Relaxed structures from a DFT study of SiFI3 adsorbed on Ni/Si-terminated NiSi(111)

They can include metastable forms and reference structures, such as a clean host or a free molecule. Learned potentials proposed many of the starting structures, and made any amorphous part.

A slab (FI3Ni42Si49), relaxed in rev-vdW-DF2 with the first 51 atoms held:
95
Lattice="12.2077 0 0 -3.6401 9.4845 0 0 0 27.5" pbc="T T F"
Si 10.925 0.632 6
Si 5.643 3.794 6
Si 0.36 6.955 6
Ni 10.224 2.833 6.214
Ni 4.942 5.995 6.214
Ni -0.341 9.156 6.214
Si 5.426 0.475 6.349
Si 0.144 3.637 6.349
Si 7.069 6.798 6.349
Si 1.746 1.488 6.425
Si 8.671 4.65 6.425
Si 3.389 7.811 6.425
Ni 3.874 2.291 6.56
Ni -1.409 5.453 6.56
Ni 5.516 8.614 6.56
Si 8.455 1.331 6.774
Si 3.172 4.492 6.774
Si -2.11 7.654 6.774
Ni 6.365 2.25 7.511
Ni 1.083 5.412 7.511
Ni 8.008 8.573 7.511
Ni -0.119 1.743 7.78
Ni 6.806 4.905 7.78
Ni 1.523 8.066 7.78
Si 9.998 2.662 8.517
Si 4.716 5.824 8.517
Si -0.567 8.985 8.517
Ni 2.372 1.702 8.731
Ni 9.297 4.863 8.731
Ni 4.015 8.025 8.731
Si 6.102 0.357 8.942
Si 4.499 2.505 8.866
Si 0.82 3.518 8.942
Si -0.783 5.667 8.866
Si 7.745 6.68 8.942
Si 6.142 8.828 8.866
Ni 8.229 1.16 9.077
Ni 2.947 4.321 9.077
Ni -2.336 7.483 9.077
Si 0.603 0.2 9.291
Si 7.528 3.361 9.291
Si 2.246 6.522 9.291
Ni 10.721 1.119 10.028
Ni 5.438 4.28 10.028
Ni 0.156 7.441 10.028
Ni 4.236 0.612 10.296
Ni -1.046 3.773 10.296
Ni 5.879 6.934 10.296
Si 2.147 1.531 11.033
Si 9.072 4.692 11.033
Si 3.789 7.854 11.033
Ni 6.726 0.554 11.226
Ni 1.433 3.726 11.249
Ni 8.366 6.878 11.222
Si 8.862 1.339 11.422
Si 3.577 4.502 11.416
Si -1.706 7.675 11.407
Si 5.175 2.361 11.493
Si -0.111 5.543 11.459
Si 6.812 8.688 11.49
Ni 0.38 0.002 11.573
Ni 7.307 3.168 11.577
Ni 2.026 6.33 11.578
Si -0.312 2.218 11.781
Si 6.608 5.387 11.799
Si 1.326 8.552 11.794
Ni 4.487 6.297 12.539
Ni -0.795 9.461 12.546
Ni 9.749 3.134 12.559
Ni -1.994 5.785 12.825
Ni 3.295 2.607 12.859
Ni 4.927 8.932 12.86
Si 6.553 0.301 13.632
Si 8.204 6.612 13.626
Ni 5.713 2.526 13.726
Si 1.288 3.422 13.654
Ni 0.455 5.672 13.69
Ni 7.37 8.842 13.717
Si 0.937 0.042 13.932
Si 2.587 6.364 13.939
Si 9.495 1.224 14.039
Ni -0.508 1.855 13.97
Si 7.847 3.193 13.954
Si 4.218 4.405 14.037
Ni 6.429 5.024 13.995
Si -1.06 7.555 14.017
Ni 1.151 8.183 13.983
Si -1.075 4.078 14.145
Si 5.842 7.228 14.242
Si 4.191 0.903 14.267
I 9.581 4.418 16.827
I 1.085 2.845 17.51
I 0.47 6.822 17.865
Si -0.495 4.602 18.119
F -0.918 4.391 19.648

A slab (FI3Ni42Si49), relaxed in rev-vdW-DF2 with the first 51 atoms held:
95
Lattice="12.2077 0 0 -3.6401 9.4845 0 0 0 27.5" pbc="T T F"
Si 10.925 0.632 6
Si 5.643 3.794 6
Si 0.36 6.955 6
Ni 10.224 2.833 6.214
Ni 4.942 5.995 6.214
Ni -0.341 9.156 6.214
Si 5.426 0.475 6.349
Si 0.144 3.637 6.349
Si 7.069 6.798 6.349
Si 1.746 1.488 6.425
Si 8.671 4.65 6.425
Si 3.389 7.811 6.425
Ni 3.874 2.291 6.56
Ni -1.409 5.453 6.56
Ni 5.516 8.614 6.56
Si 8.455 1.331 6.774
Si 3.172 4.492 6.774
Si -2.11 7.654 6.774
Ni 6.365 2.25 7.511
Ni 1.083 5.412 7.511
Ni 8.008 8.573 7.511
Ni -0.119 1.743 7.78
Ni 6.806 4.905 7.78
Ni 1.523 8.066 7.78
Si 9.998 2.662 8.517
Si 4.716 5.824 8.517
Si -0.567 8.985 8.517
Ni 2.372 1.702 8.731
Ni 9.297 4.863 8.731
Ni 4.015 8.025 8.731
Si 6.102 0.357 8.942
Si 4.499 2.505 8.866
Si 0.82 3.518 8.942
Si -0.783 5.667 8.866
Si 7.745 6.68 8.942
Si 6.142 8.828 8.866
Ni 8.229 1.16 9.077
Ni 2.947 4.321 9.077
Ni -2.336 7.483 9.077
Si 0.603 0.2 9.291
Si 7.528 3.361 9.291
Si 2.246 6.522 9.291
Ni 10.721 1.119 10.028
Ni 5.438 4.28 10.028
Ni 0.156 7.441 10.028
Ni 4.236 0.612 10.296
Ni -1.046 3.773 10.296
Ni 5.879 6.934 10.296
Si 2.147 1.531 11.033
Si 9.072 4.692 11.033
Si 3.789 7.854 11.033
Ni 6.717 0.56 11.243
Ni 1.442 3.717 11.227
Ni 8.368 6.878 11.228
Si 8.86 1.34 11.414
Si 3.579 4.509 11.414
Si -1.703 7.665 11.419
Si 5.172 2.378 11.466
Si -0.111 5.527 11.485
Si 6.816 8.687 11.487
Ni 0.382 0.003 11.571
Ni 7.309 3.166 11.575
Ni 2.025 6.324 11.572
Si -0.316 2.225 11.794
Si 6.608 5.387 11.795
Si 1.327 8.542 11.79
Ni 9.768 3.136 12.542
Ni 4.484 6.298 12.548
Ni -0.812 9.46 12.559
Ni 3.29 2.62 12.837
Ni -1.996 5.774 12.855
Ni 4.934 8.93 12.855
Si 1.28 3.444 13.634
Si 8.2 6.616 13.635
Si 6.568 0.273 13.653
Ni 5.735 2.519 13.691
Ni 0.445 5.684 13.709
Ni 7.362 8.846 13.719
Si 0.925 0.043 13.942
Si 7.865 3.206 13.937
Si 2.577 6.361 13.936
Si 9.496 1.238 14.023
Ni -0.503 1.865 13.986
Si 4.219 4.393 14.037
Ni 6.428 5.021 13.987
Si -1.066 7.553 14.035
Ni 1.142 8.182 13.986
Si 4.211 0.915 14.169
Si -1.079 4.074 14.227
Si 5.843 7.225 14.243
I 3.055 1.02 16.935
F 1.342 3.853 17.067
I 11.33 1.557 17.919
Si 1.359 2.539 17.989
I 2.031 3.243 20.233

A slab (FI3Ni42Si49), relaxed in rev-vdW-DF2 with the first 51 atoms held:
95
Lattice="12.2077 0 0 -3.6401 9.4845 0 0 0 27.5" pbc="T T F"
Si 10.925 0.632 6
Si 5.643 3.794 6
Si 0.36 6.955 6
Ni 10.224 2.833 6.214
Ni 4.942 5.995 6.214
Ni -0.341 9.156 6.214
Si 5.426 0.475 6.349
Si 0.144 3.637 6.349
Si 7.069 6.798 6.349
Si 1.746 1.488 6.425
Si 8.671 4.65 6.425
Si 3.389 7.811 6.425
Ni 3.874 2.291 6.56
Ni -1.409 5.453 6.56
Ni 5.516 8.614 6.56
Si 8.455 1.331 6.774
Si 3.172 4.492 6.774
Si -2.11 7.654 6.774
Ni 6.365 2.25 7.511
Ni 1.083 5.412 7.511
Ni 8.008 8.573 7.511
Ni -0.119 1.743 7.78
Ni 6.806 4.905 7.78
Ni 1.523 8.066 7.78
Si 9.998 2.662 8.517
Si 4.716 5.824 8.517
Si -0.567 8.985 8.517
Ni 2.372 1.702 8.731
Ni 9.297 4.863 8.731
Ni 4.015 8.025 8.731
Si 6.102 0.357 8.942
Si 4.499 2.505 8.866
Si 0.82 3.518 8.942
Si -0.783 5.667 8.866
Si 7.745 6.68 8.942
Si 6.142 8.828 8.866
Ni 8.229 1.16 9.077
Ni 2.947 4.321 9.077
Ni -2.336 7.483 9.077
Si 0.603 0.2 9.291
Si 7.528 3.361 9.291
Si 2.246 6.522 9.291
Ni 10.721 1.119 10.028
Ni 5.438 4.28 10.028
Ni 0.156 7.441 10.028
Ni 4.236 0.612 10.296
Ni -1.046 3.773 10.296
Ni 5.879 6.934 10.296
Si 2.147 1.531 11.033
Si 9.072 4.692 11.033
Si 3.789 7.854 11.033
Ni 6.716 0.563 11.248
Ni 1.441 3.716 11.228
Ni 8.366 6.877 11.228
Si 8.86 1.339 11.418
Si 3.578 4.511 11.411
Si -1.704 7.66 11.421
Si 5.172 2.381 11.457
Si -0.114 5.527 11.485
Si 6.816 8.686 11.49
Ni 0.381 0.004 11.574
Ni 7.311 3.166 11.574
Ni 2.023 6.323 11.571
Si -0.316 2.224 11.799
Si 6.608 5.387 11.796
Si 1.331 8.541 11.783
Ni 9.773 3.134 12.537
Ni 4.486 6.297 12.546
Ni -0.813 9.456 12.554
Ni 3.291 2.622 12.829
Ni -1.996 5.769 12.861
Ni 4.938 8.931 12.861
Si 1.281 3.445 13.633
Si 8.199 6.615 13.635
Si 6.571 0.253 13.659
Ni 5.741 2.512 13.679
Ni 0.445 5.674 13.71
Ni 7.359 8.844 13.724
Si 0.923 0.025 13.945
Si 7.873 3.207 13.931
Si 2.578 6.357 13.929
Si 9.503 1.244 14.042
Ni -0.493 1.859 13.995
Si 4.225 4.39 14.034
Ni 6.431 5.018 13.987
Si -1.069 7.549 14.034
Ni 1.139 8.173 13.974
Si 4.217 0.911 14.14
Si -1.082 4.062 14.244
Si 5.839 7.222 14.247
I 2.769 1.367 16.889
I 6.813 1.094 17.403
I 0.829 7.323 17.878
Si 4.637 0.254 18.112
F 4.41 0.643 19.648

A slab (FI3Ni42Si49), relaxed in rev-vdW-DF2 with the first 51 atoms held:
95
Lattice="12.2077 0 0 -3.6401 9.4845 0 0 0 27.5" pbc="T T F"
Si 10.925 0.632 6
Si 5.643 3.794 6
Si 0.36 6.955 6
Ni 10.224 2.833 6.214
Ni 4.942 5.995 6.214
Ni -0.341 9.156 6.214
Si 5.426 0.475 6.349
Si 0.144 3.637 6.349
Si 7.069 6.798 6.349
Si 1.746 1.488 6.425
Si 8.671 4.65 6.425
Si 3.389 7.811 6.425
Ni 3.874 2.291 6.56
Ni -1.409 5.453 6.56
Ni 5.516 8.614 6.56
Si 8.455 1.331 6.774
Si 3.172 4.492 6.774
Si -2.11 7.654 6.774
Ni 6.365 2.25 7.511
Ni 1.083 5.412 7.511
Ni 8.008 8.573 7.511
Ni -0.119 1.743 7.78
Ni 6.806 4.905 7.78
Ni 1.523 8.066 7.78
Si 9.998 2.662 8.517
Si 4.716 5.824 8.517
Si -0.567 8.985 8.517
Ni 2.372 1.702 8.731
Ni 9.297 4.863 8.731
Ni 4.015 8.025 8.731
Si 6.102 0.357 8.942
Si 4.499 2.505 8.866
Si 0.82 3.518 8.942
Si -0.783 5.667 8.866
Si 7.745 6.68 8.942
Si 6.142 8.828 8.866
Ni 8.229 1.16 9.077
Ni 2.947 4.321 9.077
Ni -2.336 7.483 9.077
Si 0.603 0.2 9.291
Si 7.528 3.361 9.291
Si 2.246 6.522 9.291
Ni 10.721 1.119 10.028
Ni 5.438 4.28 10.028
Ni 0.156 7.441 10.028
Ni 4.236 0.612 10.296
Ni -1.046 3.773 10.296
Ni 5.879 6.934 10.296
Si 2.147 1.531 11.033
Si 9.072 4.692 11.033
Si 3.789 7.854 11.033
Ni 6.717 0.562 11.243
Ni 1.442 3.716 11.226
Ni 8.366 6.877 11.229
Si 8.86 1.339 11.417
Si 3.578 4.512 11.41
Si -1.704 7.659 11.421
Si 5.172 2.38 11.459
Si -0.112 5.527 11.489
Si 6.817 8.686 11.489
Ni 0.381 0.004 11.573
Ni 7.31 3.166 11.574
Ni 2.023 6.325 11.574
Si -0.316 2.224 11.8
Si 6.607 5.387 11.796
Si 1.331 8.542 11.781
Ni 9.771 3.134 12.537
Ni 4.484 6.298 12.548
Ni -0.813 9.456 12.553
Ni 3.29 2.623 12.829
Ni -1.996 5.77 12.861
Ni 4.939 8.932 12.859
Si 1.28 3.449 13.63
Si 8.199 6.615 13.636
Si 6.571 0.257 13.652
Ni 5.737 2.515 13.684
Ni 0.442 5.679 13.718
Ni 7.359 8.845 13.723
Si 0.925 0.025 13.943
Si 7.87 3.206 13.932
Si 2.576 6.36 13.937
Si 9.502 1.244 14.043
Ni -0.493 1.86 13.996
Si 4.223 4.392 14.033
Ni 6.43 5.019 13.987
Si -1.068 7.551 14.041
Ni 1.139 8.175 13.971
Si 4.215 0.91 14.142
Si -1.082 4.062 14.24
Si 5.84 7.224 14.247
I 2.663 1.321 16.852
I 6.718 1.041 17.404
F 0.791 8.169 17.775
Si 4.523 0.246 18.112
I 4.15 0.527 20.504
